Relaxed structures from a DFT study of atomic B adsorbed on Al/Ir-terminated IrAl(110)

They can include metastable forms and reference structures, such as a clean host or a free molecule. Learned potentials proposed many of the starting structures, and made any amorphous part.

A slab (Al32BIr32), relaxed in rev-vdW-DF2 with the first 32 atoms held:
65
Lattice="10.4141 0 0 -3.4714 9.8185 0 0 0 20" pbc="T T F"
Ir 0.868 1.227 6
Al 3.471 1.227 6
Ir 6.075 1.227 6
Al 8.678 1.227 6
Al 0 3.682 6
Ir 2.603 3.682 6
Al 5.207 3.682 6
Ir 7.81 3.682 6
Ir -0.868 6.136 6
Al 1.736 6.136 6
Ir 4.339 6.136 6
Al 6.943 6.136 6
Al -1.736 8.591 6
Ir 0.868 8.591 6
Al 3.471 8.591 6
Ir 6.075 8.591 6
Al 0 0 8.126
Ir 2.603 0 8.126
Al 5.207 0 8.126
Ir 7.81 0 8.126
Ir -0.868 2.455 8.126
Al 1.736 2.455 8.126
Ir 4.339 2.455 8.126
Al 6.943 2.455 8.126
Al -1.736 4.909 8.126
Ir 0.868 4.909 8.126
Al 3.471 4.909 8.126
Ir 6.075 4.909 8.126
Ir -2.603 7.364 8.126
Al 0 7.364 8.126
Ir 2.603 7.364 8.126
Al 5.207 7.364 8.126
Ir 0.869 1.229 10.2
Ir 6.108 1.21 10.228
Al 8.703 1.263 10.244
Ir 2.602 3.68 10.2
Ir 7.811 3.684 10.2
Ir -0.869 6.135 10.2
Al 1.711 6.101 10.244
Ir 4.306 6.153 10.227
Ir 0.895 8.566 10.228
Ir 6.049 8.617 10.227
Al 3.475 1.225 10.276
Al 0 3.682 10.275
Al 5.207 3.682 10.264
Al 6.94 6.139 10.276
Al -1.735 8.591 10.264
Al 3.472 8.591 10.264
Ir -0.868 2.455 12.285
Ir 4.341 2.473 12.275
Ir 0.868 4.91 12.285
Ir 6.073 4.891 12.275
Ir -2.586 7.372 12.275
Ir -0.884 9.811 12.275
Ir 2.615 7.377 12.372
Ir 4.332 9.804 12.373
Al 0.016 0.004 12.536
Al 5.123 0.06 12.501
Al 1.742 2.451 12.537
Al 6.941 2.469 12.536
Al 3.474 4.894 12.536
Al 8.672 4.914 12.537
Al 5.294 7.303 12.5
Al -0.014 7.361 12.536
B 3.473 8.59 13.646

A slab (Al32BIr32), relaxed in rev-vdW-DF2 with the first 32 atoms held:
65
Lattice="10.4141 0 0 -3.4714 9.8185 0 0 0 20" pbc="T T F"
Ir 0.868 1.227 6
Al 3.471 1.227 6
Ir 6.075 1.227 6
Al 8.678 1.227 6
Al 0 3.682 6
Ir 2.603 3.682 6
Al 5.207 3.682 6
Ir 7.81 3.682 6
Ir -0.868 6.136 6
Al 1.736 6.136 6
Ir 4.339 6.136 6
Al 6.943 6.136 6
Al -1.736 8.591 6
Ir 0.868 8.591 6
Al 3.471 8.591 6
Ir 6.075 8.591 6
Al 0 0 8.126
Ir 2.603 0 8.126
Al 5.207 0 8.126
Ir 7.81 0 8.126
Ir -0.868 2.455 8.126
Al 1.736 2.455 8.126
Ir 4.339 2.455 8.126
Al 6.943 2.455 8.126
Al -1.736 4.909 8.126
Ir 0.868 4.909 8.126
Al 3.471 4.909 8.126
Ir 6.075 4.909 8.126
Ir -2.603 7.364 8.126
Al 0 7.364 8.126
Ir 2.603 7.364 8.126
Al 5.207 7.364 8.126
Ir 0.868 1.228 10.202
Ir 6.075 1.227 10.194
Al 8.682 1.2 10.247
Al 3.467 1.255 10.248
Ir 2.548 3.721 10.237
Al 5.18 3.677 10.248
Ir 7.794 3.659 10.191
Ir -0.868 6.137 10.173
Ir 4.339 6.136 10.202
Ir 0.884 8.614 10.191
Al 3.498 8.597 10.247
Ir 6.13 8.552 10.236
Al -0.027 3.685 10.308
Al 6.954 6.112 10.307
Al 1.723 6.161 10.308
Al -1.709 8.589 10.307
Ir 2.616 0.113 12.276
Ir 9.534 2.34 12.276
Ir 4.294 2.487 12.267
Ir 5.972 4.859 12.276
Ir 2.707 7.413 12.276
Ir 4.385 9.786 12.266
Ir 0.697 5.03 12.36
Ir -2.436 7.245 12.358
Al 5.283 0.107 12.535
Al 6.867 2.347 12.535
Al 1.69 2.528 12.536
Al 3.387 4.927 12.536
Al 5.292 7.345 12.536
Al -3.425 9.744 12.536
Al 8.386 4.494 12.591
Al 0.294 7.777 12.591
B -0.87 6.138 13.033
